Relaxed surfaces of Cu3Sn (Cmcm)

Miller indices refer to the conventional cell with roughly a = 5.5 Å, b = 38.2 Å, c = 4.3 Å. A slab's termination, or an adsorbate's site, needn't be the most stable one. Unless it was free, the lattice is the bulk crystal's, which may come from another functional.

A (1 11 1) slab (120 Cu and 40 Sn atoms), relaxed in r2SCAN:
160
Lattice="6.9415 0 0 -2.8422 26.6818 0 0 0 26.2383" pbc="T T F"
Sn 4.573 10.861 7.333
Sn 3.661 15.651 7.282
Cu 1.429 14.212 7.517
Cu 4.975 17.989 7.572
Cu 0.363 19.034 7.625
Sn 4.028 3.944 7.685
Cu -0.034 12.086 7.728
Cu 3.045 8.698 7.779
Cu 0.903 7.202 7.938
Sn 0.282 16.489 7.867
Sn -0.659 21.507 8.004
Cu 2.506 1.828 8.073
Cu -0.529 5.133 8.059
Cu 0.336 0.44 8.233
Cu 3.535 13.132 8.44
Cu -1.11 14.302 8.384
Cu 2.608 17.939 8.363
Cu 3.934 20.108 8.364
Cu 0.687 23.881 8.438
Cu 3.179 24.958 8.38
Sn 5.283 7.535 8.45
Sn 4.704 0.575 8.619
Cu 2.156 10.956 8.649
Cu 2.978 6.263 8.846
Cu -0.272 9.862 8.818
Cu 1.569 4.085 8.902
Sn 2.911 22.446 8.893
Cu 6.15 2.897 9.084
Cu -0.432 26.044 9.104
Cu -1.667 23.76 9.218
Cu 1.559 20.22 9.342
Cu 4.841 16.665 9.636
Cu -1.053 19.158 9.574
Cu 5.474 12.003 9.729
Sn 1.094 13.206 9.805
Cu 2.336 15.751 9.77
Cu 4.292 9.722 9.894
Sn 1.783 8.602 9.988
Cu 5.029 5.077 10.097
Cu 0.517 6.12 10.081
Sn 1.311 1.695 10.295
Cu 3.866 2.734 10.253
Cu 0.945 17.815 10.251
Cu 0.491 22.429 10.446
Cu 1.727 24.954 10.367
Cu -2.74 25.922 10.386
Cu -1.969 21.465 10.527
Sn 4.45 14.291 10.75
Cu -0.034 15.536 10.707
Sn 3.513 18.891 10.712
Cu 3.164 11.841 10.83
Cu -0.651 8.443 10.994
Cu 0.742 10.857 10.96
Cu 3.988 7.428 11.128
Cu 0.127 3.916 11.204
Cu 5.808 1.543 11.298
Sn 2.66 4.995 11.264
Cu 3.775 23.576 11.337
Cu 3.503 0.492 11.422
Sn -0.648 24.716 11.49
Cu 2.61 21.326 11.574
Cu -1.146 17.693 11.731
Sn 0.199 20.086 11.691
Cu 3.498 16.522 11.904
Cu 2.099 14.347 12.038
Sn 5.307 10.814 12.145
Cu -0.337 13.241 12.073
Cu 2.923 9.613 12.152
Cu 1.63 7.278 12.324
Cu 4.828 3.738 12.36
Sn 6.108 6.163 12.413
Cu 2.521 2.599 12.517
Cu 1.509 23.474 12.551
Sn 2.798 25.877 12.632
Cu 1.169 0.368 12.651
Cu -0.864 22.36 12.71
Sn 1.041 16.676 12.949
Cu 4.735 20.147 12.867
Cu -1.352 15.395 13.006
Cu 0.496 9.403 13.074
Cu 4.195 13.163 13.232
Cu 2.346 19.155 13.164
Sn 1.801 11.882 13.289
Cu 5.049 8.411 13.371
Cu 3.706 6.198 13.529
Cu 4.516 1.508 13.588
Sn 0.044 2.681 13.606
Cu 1.333 5.084 13.687
Cu 0.321 25.959 13.721
Sn 3.676 22.395 13.825
Cu 1.212 21.28 13.914
Cu -1.986 24.82 13.878
Sn 4.477 17.744 14.093
Cu -0.081 18.945 14.086
Cu 0.743 14.211 14.2
Cu 3.179 15.317 14.165
Cu -0.656 12.036 14.335
Sn 2.643 8.472 14.547
Cu 3.988 10.865 14.508
Sn 3.49 3.843 14.748
Cu 0.232 7.232 14.665
Cu 2.181 1.384 14.817
Cu 6.818 0.333 14.94
Cu 6.009 4.982 14.902
Sn 0.182 23.563 14.974
Cu 2.715 24.642 15.034
Cu -1.146 21.13 15.11
Cu 3.493 20.115 15.244
Cu 2.101 17.701 15.279
Cu -0.322 16.717 15.409
Sn -0.671 9.667 15.526
Cu 2.876 13.022 15.531
Sn 5.334 14.267 15.489
Cu 4.811 7.093 15.711
Cu 2.351 6.129 15.793
Sn 4.373 0.182 15.943
Cu 5.582 2.636 15.853
Cu 1.115 3.605 15.871
Cu 1.897 10.743 15.987
Cu -1.023 25.824 15.986
Cu -2.187 23.481 16.141
Cu 2.325 22.438 16.157
Cu -1.45 18.836 16.344
Sn 1.059 19.956 16.25
Sn 1.748 15.352 16.434
Cu 0.506 12.808 16.469
Cu 4.31 16.556 16.509
Cu 4.943 11.893 16.602
Cu 3.895 9.4 16.664
Cu 1.283 8.338 16.896
Cu 4.509 4.798 17.02
Cu 3.274 2.514 17.135
Cu 3.634 25.661 17.154
Sn -0.069 6.112 17.346
Cu 1.274 24.473 17.336
Cu 3.114 18.696 17.421
Cu -0.136 22.295 17.392
Sn 0.98 1.302 17.62
Cu 0.686 17.602 17.589
Cu 2.155 4.677 17.8
Cu -0.692 15.426 17.798
Sn 4.501 21.023 17.788
Cu -0.337 3.6 17.859
Cu 5.85 8.45 17.874
Cu 0.234 10.619 17.875
Cu 3.952 14.256 17.854
Cu 5.348 1.436 18.005
Cu 3.178 0.049 18.166
Sn 3.501 7.051 18.235
Cu 3.372 23.425 18.179
Cu 1.939 21.356 18.3
Sn 2.56 12.069 18.371
Cu 2.877 16.472 18.51
Cu -0.203 19.86 18.459
Cu 2.479 9.524 18.613
Sn -1.186 24.615 18.553
Cu 4.809 10.569 18.667
Cu 1.413 14.346 18.721
Sn -1.731 17.697 18.906
Sn -0.819 12.907 18.956

A (0 14 1) slab (120 Cu and 40 Sn atoms), relaxed in r2SCAN with the first 58 atoms held:
160
Lattice="5.4653 0 0 2.7327 35.5796 0 0 0 25.9249" pbc="T T F"
Sn 5.465 19.128 10.893
Sn 2.733 21.735 10.996
Cu 1.346 14.233 11.187
Cu 4.119 14.233 11.187
Cu 5.465 21.868 11.204
Cu 2.733 9.201 11.265
Cu 1.387 16.836 11.283
Cu 4.079 16.836 11.283
Sn 5.465 9.334 11.473
Sn 2.733 11.941 11.576
Cu 1.334 4.433 11.758
Cu 4.131 4.433 11.758
Cu 5.465 12.062 11.765
Cu 1.375 7.039 11.858
Cu 4.09 7.039 11.858
Cu 5.465 35.003 11.871
Sn 2.733 35.107 12.033
Sn 2.733 2.163 12.181
Cu 5.465 2.246 12.311
Cu 4.168 30.217 12.334
Cu 6.762 30.217 12.334
Cu 4.168 32.828 12.444
Cu 6.762 32.828 12.444
Cu 2.733 25.219 12.468
Sn 5.465 25.302 12.597
Sn 2.733 27.939 12.745
Cu 4.108 20.427 12.92
Cu 6.823 20.427 12.92
Cu 5.465 28.042 12.907
Cu 2.733 15.403 13.013
Cu 4.067 23.032 13.021
Cu 6.864 23.032 13.021
Sn 5.465 15.525 13.202
Sn 2.733 18.132 13.305
Cu 1.346 10.63 13.496
Cu 4.119 10.63 13.496
Cu 5.465 18.265 13.513
Cu 2.733 5.597 13.574
Cu 1.387 13.233 13.592
Cu 4.079 13.233 13.592
Sn 5.465 5.73 13.782
Sn 2.733 8.338 13.885
Cu 1.334 0.83 14.067
Cu 4.131 0.83 14.067
Cu 5.465 8.459 14.074
Cu 1.375 3.436 14.167
Cu 4.09 3.436 14.167
Cu 5.465 31.4 14.18
Sn 2.733 31.503 14.342
Sn 5.465 34.14 14.49
Cu 4.168 26.614 14.643
Cu 6.762 26.614 14.643
Cu 2.733 34.222 14.62
Cu 2.733 21.616 14.777
Cu 4.168 29.225 14.753
Cu 6.762 29.225 14.753
Sn 5.465 21.699 14.906
Sn 2.733 24.335 15.054
Sn 5.465 6.731 7.283
Sn 2.733 9.327 7.254
Cu 2.733 6.69 7.449
Cu 1.383 11.558 7.423
Cu 4.082 11.558 7.423
Cu 5.465 9.483 7.821
Sn 5.465 32.513 7.802
Cu 1.48 1.892 7.892
Cu 3.985 1.892 7.892
Cu 1.429 4.523 7.922
Cu 4.036 4.523 7.922
Sn 2.733 35.242 7.9
Cu 2.733 32.586 8.09
Cu 5.465 35.313 8.33
Sn 2.733 25.351 8.437
Sn 5.465 22.698 8.46
Cu 4.024 27.662 8.49
Cu 6.907 27.662 8.49
Cu 4.039 30.349 8.522
Cu 6.891 30.349 8.522
Cu 2.733 22.699 8.569
Sn 5.465 13.111 9.023
Sn 2.733 15.575 9.03
Cu 1.406 17.879 9.01
Cu 4.059 17.879 9.01
Cu 4.051 20.471 9.043
Cu 6.88 20.471 9.043
Cu 5.465 25.542 8.963
Cu 2.733 12.922 9.073
Cu 1.367 8.072 9.389
Cu 4.098 8.072 9.389
Cu 5.465 15.78 9.512
Cu 2.733 3.11 9.646
Sn 5.465 3.171 9.707
Cu 1.398 10.645 9.65
Cu 4.067 10.645 9.65
Sn 2.733 5.811 9.928
Cu 5.465 5.929 9.994
Cu 4.173 33.864 9.952
Cu 6.757 33.864 9.952
Cu 1.397 0.854 10.184
Cu 4.068 0.854 10.184
Cu 2.733 28.913 10.241
Sn 5.465 28.935 10.265
Cu 4.102 24.038 10.547
Cu 6.829 24.038 10.547
Sn 2.733 31.613 10.515
Cu 5.465 31.707 10.554
Cu 2.733 19.05 10.771
Cu 4.031 26.61 10.751
Cu 6.899 26.61 10.751
Cu 1.309 16.853 15.189
Cu 4.157 16.853 15.189
Cu 5.465 24.389 15.155
Cu 2.733 11.736 15.358
Sn 5.465 11.85 15.435
Cu 4.077 19.42 15.398
Cu 6.853 19.42 15.398
Sn 2.733 14.508 15.64
Cu 5.465 14.569 15.714
Cu 1.307 7.044 15.768
Cu 4.159 7.044 15.768
Cu 2.733 1.937 15.932
Sn 5.465 2.061 16.01
Cu 1.384 9.585 15.987
Cu 4.082 9.585 15.987
Sn 2.733 4.716 16.203
Cu 5.465 4.762 16.293
Cu 4.064 32.79 16.274
Cu 6.867 32.79 16.274
Cu 5.465 27.716 16.452
Cu 4.095 35.373 16.543
Cu 6.835 35.373 16.543
Cu 2.733 30.485 16.814
Cu 4.148 22.969 16.874
Cu 6.782 22.969 16.874
Cu 4.202 25.57 16.929
Cu 6.729 25.57 16.929
Sn 2.733 27.809 16.856
Cu 2.733 17.916 16.986
Sn 5.465 30.336 16.972
Cu 1.303 13.131 17.417
Cu 4.162 13.131 17.417
Cu 5.465 20.755 17.353
Cu 1.31 15.795 17.451
Cu 4.156 15.795 17.451
Sn 5.465 18.099 17.505
Sn 2.733 20.755 17.497
Cu 2.733 8.092 17.584
Cu 5.465 10.93 17.895
Cu 1.314 3.346 17.997
Cu 4.152 3.346 17.997
Cu 1.309 5.98 18.031
Cu 4.157 5.98 18.031
Sn 5.465 8.279 18.093
Sn 2.733 10.933 18.08
Cu 5.465 33.945 18.095
Cu 5.465 1.183 18.479
Cu 4.04 31.886 18.503
Cu 6.891 31.886 18.503
Sn 2.733 1.143 18.658
Sn 2.733 34.138 18.668
